Relaxed structures from a DFT study of interstitial Cr at the 30° Shockley partial in Si (Fd-3m)

They can include metastable forms and reference structures, such as a clean host or a free molecule. Learned potentials proposed many of the starting structures, and made any amorphous part.

The defect in the dipole's cell (CrSi576, charge +1, net moment 5 μB), relaxed in r2SCAN:
577
Lattice="20.5541 -18.8822 0.9265 19.5229 18.8822 -0.7957 0 0 15.3992" pbc="T T T"
Si 11.993 9.027 -0.318
Si 27.567 9.827 -0.263
Si 16.5 5.888 -0.151
Si 25.379 6.675 -0.173
Si 25.362 9.023 -0.183
Si 14.233 9.808 -0.203
Si 14.26 12.175 -0.183
Si 16.551 3.532 -0.084
Si 23.223 3.532 -0.069
Si 23.171 5.885 -0.123
Si 18.725 6.668 -0.122
Si 18.707 9.024 -0.138
Si 20.93 9.807 -0.134
Si 20.94 12.163 -0.105
Si 23.159 12.949 -0.131
Si 16.502 12.951 -0.117
Si 23.193 15.306 -0.066
Si 21.016 2.741 -0.045
Si 16.56 15.311 -0.044
Si 18.802 16.105 -0.018
Si 12.38 -0.41 0.14
Si 18.915 -0.398 0.083
Si 14.552 0.389 0.068
Si 21.12 0.387 0.064
Si 12.423 -2.777 0.266
Si 25.758 -2.757 0.256
Si 28.087 -6.666 0.404
Si 10.289 -6.033 0.435
Si 10.284 -3.724 0.436
Si 30.323 -5.848 0.505
Si 30.329 -3.457 0.45
Si 8.049 -6.724 0.556
Si 5.877 -2.773 0.671
Si 32.596 -2.727 0.821
Si 5.951 -0.392 0.848
Si 3.786 0.409 0.94
Si 39.552 -0.409 1.065
Si 37.362 0.4 1.116
Si 32.791 -0.381 1.244
Si 4.065 2.764 1.162
Si 6.333 3.529 1.243
Si 6.377 5.893 1.319
Si 33.131 3.624 1.428
Si 33.14 5.962 1.48
Si 8.627 6.646 1.518
Si 28.698 6.724 1.617
Si 28.689 9.063 1.633
Si 10.876 9.836 1.579
Si 9.186 -0.624 1.717
Si 10.95 2.694 1.68
Si 30.922 2.898 1.674
Si 13.137 5.879 1.681
Si 26.503 5.902 1.739
Si 15.358 9.029 1.736
Si 13.174 3.516 1.762
Si 26.537 3.549 1.799
Si 19.842 5.881 1.812
Si 15.368 6.667 1.759
Si 22.059 6.665 1.803
Si 22.038 9.018 1.788
Si 17.59 9.809 1.783
Si 24.253 9.801 1.752
Si 24.254 12.15 1.776
Si 17.608 12.168 1.811
Si 19.837 12.953 1.829
Si 24.477 0.392 1.949
Si 17.679 2.744 1.864
Si 24.343 2.745 1.856
Si 19.896 3.527 1.87
Si 19.887 15.31 1.9
Si 22.113 16.107 1.883
Si 15.597 -0.399 2.042
Si 22.271 -0.403 1.98
Si 28.825 -0.385 1.96
Si 11.246 0.368 2.037
Si 17.803 0.392 2.005
Si 17.969 -16.114 2.094
Si 20.194 -15.318 2.077
Si 20.242 -12.961 2.15
Si 20.178 -3.535 2.114
Si 15.726 -2.752 2.128
Si 22.396 -2.755 2.121
Si 15.83 -12.151 2.204
Si 22.472 -12.178 2.167
Si 15.825 -9.802 2.229
Si 22.488 -9.818 2.197
Si 18.041 -9.023 2.192
Si 24.721 -9.041 2.244
Si 18.017 -6.67 2.18
Si 24.709 -6.679 2.224
Si 13.572 -5.903 2.243
Si 20.234 -5.889 2.17
Si 13.528 -3.55 2.192
Si 26.902 -3.53 2.224
Si 11.389 -9.06 2.349
Si 26.941 -5.894 2.302
Si 9.17 -2.883 2.328
Si 29.129 -2.714 2.305
Si 30.893 0.61 2.327
Si 29.201 -9.854 2.403
Si 11.376 -6.722 2.371
Si 31.451 -6.664 2.465
Si 6.942 -5.955 2.501
Si 6.961 -3.617 2.546
Si 33.699 -5.907 2.658
Si 33.746 -3.542 2.733
Si 7.255 0.365 2.697
Si 36.011 -2.773 2.813
Si 2.716 -0.407 2.858
Si 0.525 0.399 2.909
Si 36.273 -0.416 3.024
Si 34.107 0.402 3.108
Si 7.478 2.705 3.151
Si 34.202 2.777 3.307
Si 32.031 6.722 3.426
Si 9.748 3.432 3.537
Si 9.753 5.823 3.477
Si 29.792 6.028 3.547
Si 11.994 9.028 3.533
Si 29.775 3.717 3.56
Si 11.989 6.647 3.578
Si 14.231 9.813 3.649
Si 27.582 9.813 3.587
Si 14.318 2.736 3.729
Si 27.641 2.769 3.723
Si 16.495 5.883 3.7
Si 23.182 5.883 3.725
Si 18.721 6.665 3.728
Si 25.391 6.677 3.675
Si 18.707 9.023 3.711
Si 25.368 9.027 3.666
Si 20.93 9.807 3.716
Si 14.253 12.183 3.672
Si 20.946 12.165 3.742
Si 16.495 12.954 3.738
Si 23.168 12.951 3.717
Si 21.025 2.742 3.804
Si 16.544 3.526 3.768
Si 23.232 3.53 3.78
Si 16.548 15.314 3.814
Si 23.215 15.309 3.779
Si 18.787 16.106 3.837
Si 18.956 -0.396 3.921
Si 25.521 -0.404 3.921
Si 14.44 0.387 3.95
Si 21.161 0.389 3.902
Si 27.69 0.405 3.856
Si 21.277 -16.115 3.995
Si 16.889 -15.309 4.043
Si 23.519 -15.322 4.021
Si 19.057 -2.749 4.028
Si 12.227 -0.428 4.047
Si 16.921 -12.953 4.111
Si 23.577 -12.963 4.095
Si 19.141 -12.169 4.084
Si 19.147 -9.813 4.114
Si 21.371 -9.033 4.118
Si 21.35 -6.677 4.104
Si 16.904 -5.89 4.106
Si 23.576 -5.9 4.133
Si 16.849 -3.538 4.053
Si 23.524 -3.544 4.068
Si 12.416 -2.773 4.123
Si 25.744 -2.75 4.11
Si 25.819 -12.189 4.161
Si 12.51 -9.829 4.245
Si 25.844 -9.821 4.183
Si 14.716 -9.025 4.164
Si 14.694 -6.677 4.156
Si 28.084 -9.043 4.3
Si 28.092 -6.663 4.253
Si 10.245 -5.912 4.293
Si 10.225 -3.552 4.3
Si 30.346 -3.457 4.293
Si 8.046 -6.723 4.408
Si 30.331 -5.846 4.351
Si 5.918 -2.792 4.513
Si 6.131 -0.43 4.636
Si 32.63 -2.74 4.655
Si 3.924 0.391 4.743
Si 30.937 0.612 4.786
Si 39.485 -0.407 4.949
Si 32.993 -0.41 5.013
Si 37.289 0.399 5.011
Si 4.084 2.755 5.001
Si 6.347 3.519 5.076
Si 6.386 5.887 5.16
Si 33.137 3.622 5.255
Si 33.144 5.959 5.326
Si 30.937 2.875 5.386
Si 8.632 6.644 5.364
Si 10.875 9.84 5.43
Si 10.923 2.68 5.545
Si 13.127 5.868 5.534
Si 28.696 6.724 5.51
Si 28.69 9.061 5.506
Si 13.159 3.501 5.617
Si 26.536 3.551 5.648
Si 26.499 5.903 5.597
Si 15.361 6.66 5.609
Si 22.062 6.664 5.649
Si 15.356 9.024 5.583
Si 22.038 9.017 5.637
Si 17.59 9.805 5.632
Si 24.252 9.798 5.601
Si 24.25 12.147 5.63
Si 28.977 -0.368 5.709
Si 17.684 2.745 5.71
Si 24.341 2.745 5.715
Si 19.9 3.528 5.717
Si 19.845 5.882 5.659
Si 17.612 12.164 5.657
Si 19.841 12.952 5.675
Si 19.894 15.309 5.741
Si 22.122 16.107 5.722
Si 15.633 -0.4 5.847
Si 17.83 0.393 5.827
Si 24.441 0.391 5.84
Si 20.184 -15.318 5.934
Si 22.246 -0.403 5.859
Si 17.955 -16.115 5.953
Si 20.237 -12.96 6.003
Si 22.467 -12.174 6.02
Si 15.831 -12.15 6.05
Si 22.487 -9.814 6.047
Si 18.041 -9.023 6.044
Si 18.015 -6.671 6.034
Si 20.232 -5.891 6.023
Si 13.534 -3.554 6.041
Si 20.175 -3.537 5.967
Si 15.732 -2.753 5.97
Si 22.391 -2.755 5.974
Si 11.089 0.348 5.987
Si 15.825 -9.802 6.08
Si 24.722 -9.036 6.096
Si 24.714 -6.673 6.072
Si 13.577 -5.906 6.085
Si 26.949 -5.884 6.148
Si 26.916 -3.516 6.067
Si 29.153 -2.699 6.14
Si 11.389 -9.064 6.175
Si 11.38 -6.728 6.172
Si 29.202 -9.855 6.251
Si 31.447 -6.659 6.318
Si 9.143 -2.873 6.306
Si 6.936 -5.959 6.356
Si 6.943 -3.622 6.425
Si 33.692 -5.901 6.518
Si 33.734 -3.533 6.6
Si 35.996 -2.766 6.674
Si 2.775 -0.405 6.653
Si 0.581 0.399 6.715
Si 7.09 0.394 6.65
Si 36.158 -0.403 6.928
Si 9.141 -0.62 6.961
Si 33.954 0.425 7.029
Si 7.448 2.723 7.021
Si 34.163 2.786 7.163
Si 9.746 5.829 7.331
Si 32.032 6.723 7.273
Si 9.733 3.441 7.392
Si 29.845 3.555 7.388
Si 29.833 5.914 7.39
Si 11.985 6.648 7.429
Si 11.994 9.028 7.381
Si 27.568 9.824 7.437
Si 16.5 5.888 7.549
Si 25.382 6.673 7.527
Si 25.363 9.022 7.517
Si 14.233 9.808 7.496
Si 14.261 12.175 7.516
Si 27.841 0.422 7.645
Si 14.331 2.736 7.575
Si 27.659 2.767 7.562
Si 16.551 3.532 7.615
Si 23.225 3.531 7.632
Si 23.173 5.883 7.577
Si 18.726 6.668 7.577
Si 18.707 9.024 7.561
Si 20.931 9.807 7.566
Si 20.939 12.163 7.594
Si 23.159 12.95 7.568
Si 16.502 12.951 7.582
Si 23.193 15.306 7.633
Si 25.632 -0.399 7.737
Si 21.018 2.74 7.656
Si 16.561 15.31 7.655
Si 18.803 16.106 7.681
Si 21.29 -16.116 7.837
Si 12.38 -0.41 7.84
Si 18.916 -0.398 7.784
Si 14.552 0.389 7.768
Si 21.122 0.387 7.766
Si 16.865 -15.313 7.897
Si 23.531 -15.324 7.86
Si 23.582 -12.965 7.938
Si 19.135 -12.172 7.936
Si 16.841 -3.536 7.905
Si 23.531 -3.538 7.915
Si 19.05 -2.75 7.88
Si 16.912 -12.956 7.962
Si 25.825 -12.195 8.005
Si 19.147 -9.814 7.964
Si 25.846 -9.826 8.03
Si 14.71 -9.029 8.015
Si 21.372 -9.032 7.969
Si 14.684 -6.68 8.009
Si 21.355 -6.675 7.953
Si 16.895 -5.889 7.957
Si 23.582 -5.895 7.981
Si 12.423 -2.777 7.965
Si 25.757 -2.749 7.955
Si 12.496 -9.813 8.095
Si 28.084 -9.044 8.148
Si 28.089 -6.663 8.103
Si 10.289 -6.033 8.135
Si 10.284 -3.725 8.136
Si 30.33 -3.448 8.147
Si 30.324 -5.84 8.204
Si 8.05 -6.726 8.256
Si 5.877 -2.773 8.37
Si 32.601 -2.721 8.524
Si 5.95 -0.392 8.547
Si 3.784 0.409 8.638
Si 39.554 -0.409 8.763
Si 37.365 0.399 8.812
Si 4.064 2.763 8.861
Si 6.333 3.529 8.942
Si 32.826 -0.379 8.965
Si 6.377 5.893 9.018
Si 33.121 3.615 9.13
Si 33.138 5.953 9.177
Si 8.627 6.646 9.218
Si 28.702 6.719 9.313
Si 28.691 9.058 9.334
Si 10.876 9.837 9.278
Si 9.185 -0.623 9.416
Si 10.95 2.694 9.38
Si 30.913 2.882 9.355
Si 13.137 5.879 9.38
Si 26.506 5.901 9.44
Si 15.358 9.029 9.435
Si 13.174 3.516 9.461
Si 26.545 3.548 9.49
Si 19.843 5.881 9.511
Si 15.368 6.667 9.458
Si 22.06 6.665 9.502
Si 22.038 9.018 9.488
Si 17.59 9.809 9.483
Si 24.253 9.801 9.451
Si 24.254 12.15 9.475
Si 17.608 12.168 9.511
Si 19.837 12.953 9.528
Si 24.484 0.391 9.647
Si 17.68 2.744 9.563
Si 24.349 2.744 9.556
Si 19.897 3.527 9.569
Si 19.888 15.31 9.599
Si 22.113 16.107 9.582
Si 15.597 -0.399 9.742
Si 22.277 -0.402 9.682
Si 28.831 -0.385 9.65
Si 11.246 0.368 9.736
Si 17.803 0.392 9.705
Si 17.968 -16.114 9.792
Si 20.193 -15.318 9.776
Si 20.242 -12.961 9.849
Si 20.179 -3.535 9.813
Si 15.726 -2.753 9.828
Si 22.397 -2.754 9.819
Si 15.826 -12.152 9.903
Si 22.472 -12.178 9.866
Si 15.824 -9.804 9.929
Si 22.488 -9.819 9.896
Si 18.041 -9.023 9.892
Si 24.72 -9.042 9.944
Si 18.017 -6.671 9.879
Si 24.709 -6.68 9.922
Si 13.572 -5.903 9.942
Si 20.234 -5.889 9.87
Si 13.528 -3.55 9.892
Si 26.902 -3.531 9.92
Si 30.891 0.616 9.922
Si 11.389 -9.061 10.048
Si 26.94 -5.894 10.001
Si 9.169 -2.883 10.027
Si 29.126 -2.711 10.003
Si 29.201 -9.854 10.102
Si 11.376 -6.723 10.071
Si 31.452 -6.662 10.162
Si 6.943 -5.956 10.2
Si 6.961 -3.617 10.245
Si 33.701 -5.909 10.358
Si 33.748 -3.545 10.43
Si 7.254 0.365 10.396
Si 36.015 -2.775 10.513
Si 2.716 -0.407 10.558
Si 0.525 0.399 10.609
Si 36.296 -0.421 10.729
Si 34.135 0.388 10.809
Si 7.477 2.706 10.85
Si 34.208 2.767 11
Si 32.032 6.722 11.121
Si 9.748 3.432 11.236
Si 29.786 3.715 11.247
Si 9.753 5.823 11.177
Si 29.795 6.026 11.248
Si 11.994 9.028 11.232
Si 11.988 6.647 11.278
Si 14.232 9.812 11.349
Si 27.582 9.813 11.285
Si 14.318 2.736 11.428
Si 27.649 2.778 11.42
Si 16.495 5.884 11.4
Si 23.182 5.884 11.424
Si 18.721 6.666 11.428
Si 25.392 6.678 11.372
Si 18.707 9.023 11.41
Si 25.368 9.027 11.365
Si 20.93 9.808 11.415
Si 14.254 12.181 11.372
Si 20.946 12.165 11.442
Si 16.496 12.953 11.439
Si 23.168 12.951 11.416
Si 27.704 0.416 11.543
Si 21.026 2.742 11.503
Si 16.543 3.526 11.467
Si 23.233 3.53 11.477
Si 16.549 15.313 11.514
Si 23.215 15.309 11.479
Si 18.788 16.106 11.538
Si 18.957 -0.396 11.621
Si 25.534 -0.402 11.622
Si 14.439 0.387 11.649
Si 21.161 0.389 11.601
Si 21.277 -16.115 11.694
Si 16.891 -15.31 11.741
Si 23.519 -15.322 11.72
Si 19.057 -2.749 11.728
Si 12.226 -0.428 11.747
Si 16.922 -12.954 11.808
Si 23.577 -12.963 11.794
Si 19.142 -12.169 11.783
Si 19.147 -9.813 11.813
Si 21.371 -9.032 11.818
Si 21.351 -6.676 11.803
Si 16.905 -5.89 11.805
Si 23.577 -5.899 11.832
Si 16.849 -3.538 11.752
Si 23.525 -3.543 11.767
Si 12.416 -2.773 11.822
Si 25.746 -2.751 11.807
Si 25.819 -12.189 11.86
Si 12.511 -9.828 11.944
Si 25.844 -9.822 11.882
Si 14.716 -9.025 11.863
Si 14.694 -6.676 11.855
Si 28.085 -9.044 11.999
Si 28.092 -6.664 11.951
Si 10.245 -5.912 11.992
Si 30.332 -5.848 12.049
Si 10.225 -3.551 11.999
Si 30.346 -3.459 11.987
Si 8.046 -6.723 12.107
Si 5.918 -2.792 12.213
Si 6.131 -0.43 12.335
Si 32.631 -2.745 12.352
Si 3.923 0.391 12.443
Si 30.955 0.599 12.392
Si 33.006 -0.415 12.706
Si 39.492 -0.408 12.654
Si 37.299 0.399 12.715
Si 4.084 2.755 12.701
Si 6.347 3.519 12.776
Si 33.153 3.622 12.95
Si 6.386 5.887 12.859
Si 33.147 5.959 13.02
Si 30.953 2.875 13.074
Si 8.632 6.644 13.063
Si 10.875 9.838 13.129
Si 10.922 2.68 13.245
Si 13.127 5.868 13.233
Si 28.695 6.728 13.203
Si 28.69 9.065 13.206
Si 13.159 3.501 13.316
Si 26.533 3.556 13.339
Si 26.498 5.907 13.298
Si 15.361 6.66 13.308
Si 22.061 6.665 13.347
Si 15.356 9.023 13.284
Si 22.037 9.017 13.336
Si 17.59 9.804 13.332
Si 24.252 9.799 13.3
Si 24.25 12.147 13.329
Si 28.988 -0.394 13.395
Si 17.684 2.745 13.409
Si 24.34 2.746 13.414
Si 19.899 3.528 13.416
Si 19.844 5.882 13.358
Si 17.612 12.164 13.358
Si 19.841 12.951 13.375
Si 19.895 15.309 13.442
Si 22.123 16.107 13.423
Si 15.632 -0.4 13.546
Si 17.829 0.393 13.525
Si 24.442 0.393 13.534
Si 20.186 -15.317 13.633
Si 22.246 -0.404 13.558
Si 17.959 -16.115 13.651
Si 20.238 -12.96 13.702
Si 22.468 -12.174 13.719
Si 15.834 -12.149 13.747
Si 22.487 -9.815 13.747
Si 18.042 -9.022 13.743
Si 18.015 -6.67 13.733
Si 20.232 -5.89 13.722
Si 13.534 -3.553 13.74
Si 20.175 -3.536 13.666
Si 15.732 -2.753 13.67
Si 22.391 -2.755 13.672
Si 11.089 0.349 13.687
Si 15.826 -9.801 13.778
Si 24.721 -9.037 13.795
Si 24.713 -6.674 13.772
Si 13.577 -5.905 13.784
Si 26.949 -5.889 13.847
Si 26.912 -3.522 13.765
Si 29.154 -2.719 13.843
Si 11.39 -9.062 13.872
Si 11.38 -6.726 13.871
Si 29.202 -9.855 13.951
Si 31.447 -6.661 14.017
Si 9.143 -2.873 14.005
Si 6.936 -5.958 14.055
Si 6.943 -3.621 14.125
Si 33.692 -5.903 14.217
Si 33.734 -3.535 14.297
Si 7.09 0.394 14.35
Si 35.995 -2.768 14.374
Si 2.777 -0.405 14.355
Si 0.584 0.399 14.419
Si 36.16 -0.404 14.63
Si 9.141 -0.62 14.661
Si 33.949 0.429 14.719
Si 7.448 2.723 14.721
Si 34.17 2.79 14.861
Si 9.746 5.829 15.031
Si 32.046 6.73 14.969
Cr 30.564 0.987 15.106
Si 9.733 3.441 15.092
Si 29.832 3.588 15.089
Si 29.842 5.947 15.089
Si 11.985 6.648 15.129
Si 27.828 0.423 15.349
Si 14.331 2.736 15.274
Si 27.645 2.777 15.262
Si 25.616 -0.409 15.436
Si 21.291 -16.115 15.537
Si 16.873 -15.312 15.597
Si 23.531 -15.324 15.561
Si 23.582 -12.965 15.638
Si 19.136 -12.171 15.635
Si 16.841 -3.535 15.604
Si 23.529 -3.538 15.615
Si 19.05 -2.75 15.579
Si 16.913 -12.955 15.661
Si 25.825 -12.195 15.705
Si 19.148 -9.814 15.664
Si 25.845 -9.826 15.73
Si 14.713 -9.027 15.714
Si 21.372 -9.032 15.669
Si 14.684 -6.678 15.708
Si 21.355 -6.674 15.653
Si 16.896 -5.888 15.657
Si 23.582 -5.896 15.681
Si 12.498 -9.807 15.794
Si 28.084 -9.046 15.848
